Relaxed crystal structures

Ge3Se2S (P3m1), relaxed in r2SCAN+rVV10:
{"group": "P3m1", "cell": {"a": 3.859, "c": 10.284}, "sites": [["Ge", "1a", 0, 0, 0], ["S", "1b", "1/3", "2/3", 0.1182], ["Ge", "1c", "2/3", "1/3", 0.3174], ["Se", "1a", 0, 0, 0.451], ["Ge", "1b", "1/3", "2/3", 0.66], ["Se", "1c", "2/3", "1/3", 0.7933]]}

Sn3Se2S (Pnma), relaxed in r2SCAN+rVV10:
{"group": "Pnma", "cell": {"a": 11.409, "b": 4.062, "c": 13.646}, "sites": [["Sn", "4c", 0.1157, 0.25, 0.0376], ["Sn", "4c", 0.121, 0.25, 0.3703], ["Sn", "4c", 0.1176, 0.25, 0.7138], ["S", "4c", 0.8481, 0.25, 0.1631], ["Se", "4c", 0.8523, 0.25, 0.495], ["Se", "4c", 0.8575, 0.25, 0.8275]]}

LiAg3Se2 (Pn-3m), relaxed in r2SCAN+rVV10:
{"group": "Pn-3m", "origin": 2, "cell": {"a": 6.289}, "sites": [["Li", "2a", 0.25, 0.25, 0.25], ["Se", "4b", 0, 0, 0], ["Ag", "6d", 0.25, 0.75, 0.75]]}

LiAg3Se2 (P21), relaxed in r2SCAN+rVV10:
{"group": "P2_1", "cell": {"a": 4.197, "b": 7.005, "c": 7.711, "beta": 85.64}, "sites": [["Li", "2a", 0.9144, 0.115, 0.2024], ["Ag", "2a", 0.6193, 0.9023, 0.6808], ["Ag", "2a", 0.5093, 0.7663, 0.0982], ["Ag", "2a", 0.0392, 0.2251, 0.6306], ["Se", "2a", 0.0721, 0.9651, 0.9045], ["Se", "2a", 0.3906, 0.0085, 0.3794]]}

Pb3Se2S (Pnma), relaxed in r2SCAN+rVV10:
{"group": "Pnma", "cell": {"a": 12.151, "b": 4.295, "c": 12.883}, "sites": [["Pb", "4c", 0.1218, 0.25, 0.0779], ["Pb", "4c", 0.1286, 0.25, 0.4173], ["Pb", "4c", 0.1248, 0.25, 0.7555], ["S", "4c", 0.8751, 0.25, 0.0828], ["Se", "4c", 0.8751, 0.25, 0.4145], ["Se", "4c", 0.8752, 0.25, 0.7526]]}

Pb3Se2S (Cmcm), relaxed in r2SCAN+rVV10:
{"group": "Cmcm", "cell": {"a": 4.226, "b": 11.927, "c": 13.121}, "sites": [["Pb", "4c", 0, 0.1272, 0.25], ["Pb", "8f", 0, 0.129, 0.5895], ["S", "4c", 0, 0.3515, 0.25], ["Se", "8f", 0, 0.3647, 0.5809]]}

Pb3Se2S (Pmmn), relaxed in r2SCAN+rVV10:
{"group": "Pmmn", "origin": 2, "cell": {"a": 4.292, "b": 6.081, "c": 12.889}, "sites": [["Pb", "2a", 0.25, 0.25, 0.0772], ["Pb", "2a", 0.25, 0.25, 0.4166], ["Pb", "2a", 0.25, 0.25, 0.7571], ["Se", "2b", 0.25, 0.75, 0.4138], ["Se", "2b", 0.25, 0.75, 0.7536], ["S", "2b", 0.25, 0.75, 0.082]]}

Cd3Se2S (Immm), relaxed in r2SCAN+rVV10:
{"group": "Immm", "cell": {"a": 3.943, "b": 11.842, "c": 5.585}, "sites": [["S", "2a", 0, 0, 0], ["Se", "4g", 0, 0.3326, 0], ["Cd", "2c", 0.5, 0.5, 0], ["Cd", "4h", 0, 0.3412, 0.5]]}

KAg3Se2 (Fd-3m), relaxed in r2SCAN:
{"group": "Fd-3m", "origin": 2, "cell": {"a": 13.55}, "sites": [["K", "16d", 0.5, 0.5, 0.5], ["Ag", "48f", 0.2834, 0.125, 0.125], ["Se", "32e", 0.2567, 0.2567, 0.2567]]}

CsAg3Se2 (C2/m), relaxed in r2SCAN+rVV10:
{"group": "C2/m", "cell": {"a": 16.576, "b": 4.377, "c": 9.138, "beta": 112.22}, "sites": [["Cs", "4i", 0.6381, 0, 0.0459], ["Ag", "4i", 0.5573, 0, 0.405], ["Ag", "4i", 0.0872, 0, 0.6362], ["Ag", "4i", 0.1888, 0, 0.4425], ["Se", "4i", 0.0233, 0, 0.2239], ["Se", "4i", 0.6947, 0, 0.6878]]}

Pb3Se2S (Cmcm), relaxed in r2SCAN+rVV10:
{"group": "Cmcm", "cell": {"a": 12.687, "b": 11.916, "c": 4.373}, "sites": [["Pb", "4c", 0, 0.1289, 0.25], ["Pb", "8g", 0.3391, 0.1279, 0.25], ["S", "4c", 0, 0.3552, 0.25], ["Se", "8g", 0.331, 0.3628, 0.25]]}

In3Se2S (Pnnm), relaxed in r2SCAN+rVV10:
{"group": "Pnnm", "cell": {"a": 4.543, "b": 10.969, "c": 12.219}, "sites": [["In", "4g", 0.099, 0.1213, 0], ["In", "8h", 0.1239, 0.1167, 0.3381], ["S", "4g", -0.0231, 0.3477, 0], ["Se", "8h", -0.0144, 0.35, 0.3344]]}
